Relaxed structures from a DFT study of Si on Ga's site next to a vacancy of Ga in InGaZnO4 (P2/m); Ga and Zn ordered in rows

They can include metastable forms, forms that only their symmetry keeps from distorting, and reference structures, such as a clean host or a free molecule. Many lattices were held, and may come from another functional. Learned potentials proposed many of the starting structures, and made any amorphous part.

A supercell with the defect (22 Ga, 24 In, 96 O, 1 Si and 24 Zn atoms, charge -1, net moment 1 μB), relaxed in HSE06:
167
Lattice="-6.6269 -7.6318 8.5523 -6.6422 7.5823 -8.6074 -3.3892 -9.5682 -8.6349" pbc="T T T"
O -9.877 -1.796 -14.855
O -13.299 -5.776 -12.874
O -6.696 -5.764 -12.757
O -8.372 -2.91 -12.79
O -10.035 -0.117 -12.803
O -9.997 -5.776 -12.685
O -11.614 -2.903 -12.698
O -8.326 2.777 -12.677
In -11.669 -4.84 -11.697
In -8.344 -4.834 -11.686
In -6.69 -1.962 -11.676
In -10.01 -2.002 -11.599
In -8.32 0.904 -11.632
O -11.713 -6.772 -10.706
O -6.775 -3.842 -10.655
O -8.371 -1.015 -10.66
O -8.367 -6.731 -10.546
O -10.005 -3.901 -10.545
Ga -13.358 -9.623 -8.652
Zn -11.676 -6.755 -8.721
O -4.962 -4.806 -8.719
Zn -6.644 -3.897 -8.662
Zn -8.344 -1.009 -8.669
Ga -6.701 -9.566 -8.604
Ga -8.348 -6.741 -8.607
Ga -10.015 -3.9 -8.6
Ga -5.046 -0.994 -8.593
Ga -6.674 1.87 -8.596
Zn -4.94 -6.732 -8.538
O -13.408 -7.738 -8.386
O -6.743 -7.691 -8.401
O -8.391 -4.857 -8.386
O -10.059 -2.009 -8.426
O -6.709 3.75 -8.396
O -9.964 -7.649 -8.302
O -11.612 -4.827 -8.334
O -6.647 -1.95 -8.269
O -8.267 0.938 -8.292
O -13.333 -9.646 -6.459
O -6.733 -9.609 -6.463
O -10.067 -3.904 -6.463
O -11.708 -1.072 -6.473
O -9.968 -9.56 -6.365
O -4.743 -7.173 -6.433
O -8.372 -6.772 -6.431
O -13.274 -3.903 -6.375
O -6.789 -3.684 -6.411
O -5.056 -0.975 -6.433
O -6.696 1.863 -6.428
O -8.32 4.735 -6.441
O -15.253 -6.972 -6.31
O -11.623 -6.717 -6.349
O -8.29 -0.925 -6.343
O -9.912 1.904 -6.335
O -4.916 4.783 -6.278
Ga -14.937 -10.537 -6.172
Ga -8.335 -10.51 -6.166
Ga -9.991 -7.678 -6.15
Ga -11.665 -4.834 -6.163
Zn -5.015 -10.472 -6.079
Zn -13.369 -7.7 -6.118
Zn -6.605 -7.648 -6.064
Zn -8.375 -4.843 -6.052
Zn -9.987 -1.965 -6.074
Ga -6.659 -1.831 -6.078
Ga -8.299 0.947 -6.144
Zn -11.649 -10.565 -5.998
Zn -3.372 -1.982 -6.044
Zn -4.985 0.95 -6.022
Zn -6.636 3.797 -6.036
Si -3.354 -7.745 -5.873
O -13.303 -2.009 -4.256
O -8.33 -10.496 -4.236
O -10.005 -7.688 -4.209
O -11.646 -4.826 -4.218
O -6.664 -1.925 -4.171
O -8.282 0.903 -4.2
O -10.021 -13.37 -4.072
O -13.314 -7.669 -4.123
O -6.646 -7.639 -4.079
O -8.305 -4.786 -4.085
O -9.935 -1.946 -4.09
O -3.345 -1.918 -4.058
O -11.604 0.894 -4.127
O -11.62 -10.565 -4.028
O -5.063 -4.811 -4.004
O -4.963 0.942 -4.034
In -8.328 -12.408 -3.165
In -9.932 1.853 -3.175
In -6.673 -9.556 -3.096
In -11.652 -6.727 -3.115
In -8.333 -6.712 -3.092
In -13.316 -3.877 -3.125
In -9.979 -3.863 -3.08
In -3.4 -3.864 -3.111
In -11.63 -1.024 -3.148
In -1.691 -0.99 -3.093
In -9.988 -9.58 -3.028
In -5.055 -6.658 -3.02
In -6.646 -3.856 -3.025
In -8.311 -0.995 -3.035
In -4.984 -0.972 -3.021
In -6.629 1.879 -3.038
In -3.308 1.889 -3.035
In -11.622 -12.446 -2.848
O -11.698 -14.439 -2.106
O -8.258 -14.331 -2.134
O -6.68 -11.476 -2.108
O -8.331 -8.612 -2.087
O -10.013 -5.779 -2.092
O -11.66 -2.921 -2.104
O -9.858 -11.455 -1.964
O -11.701 -8.603 -1.99
O -13.29 -5.763 -1.984
O -3.337 -5.796 -2.03
O -5.016 -2.847 -2.009
O -9.982 -0.034 -1.96
O -6.674 -0.032 -2.042
O -5.012 -8.591 -1.941
O -6.738 -5.777 -1.886
O -8.315 -2.904 -1.95
O -1.698 -2.886 -1.942
O -3.31 -0.024 -1.911
Ga -8.335 -14.389 -0.253
O -9.865 -15.317 -0.102
Zn -6.704 -11.517 -0.108
Zn -8.358 -8.623 -0.088
Zn -9.986 -5.753 -0.104
Zn -3.346 -5.732 -0.064
Zn -11.618 -2.9 -0.119
Zn -6.642 -0.025 -0.051
O -10.083 -9.557 0.049
Ga -5.044 -8.623 0.007
Ga -6.702 -5.752 0.03
Ga -8.326 -2.901 0.007
Zn -4.997 -2.865 -0.048
Ga -1.676 -2.858 -0.008
Ga -10.005 -11.511 0.074
O -8.339 -12.601 0.16
O -11.706 -6.738 0.16
O -5.071 -6.731 0.218
O -6.714 -3.864 0.203
O -8.364 -1.017 0.157
O -1.679 -0.972 0.241
O -6.642 -9.565 0.279
O -8.302 -6.682 0.328
O -9.929 -3.818 0.279
O -3.272 -3.785 0.338
O -11.576 -0.966 0.337
O -4.922 -0.922 0.331
O -9.853 -11.397 1.938
O -8.347 -2.901 2.14
O -8.264 -8.575 2.241
O -6.706 -5.752 2.15
O -9.91 -5.692 2.265
O -4.926 -2.832 2.28
Ga -6.684 -9.598 2.412
Ga -8.305 -6.7 2.445
Ga -3.287 -3.78 2.44
Zn -8.434 -12.499 2.484
Zn -5.003 -6.698 2.504
Ga -9.931 -3.822 2.509
Zn -6.653 -3.822 2.593
O -8.305 -6.712 4.374
In -6.634 -5.745 5.537
O -6.655 -7.72 6.439
Zn -6.609 -7.642 8.408
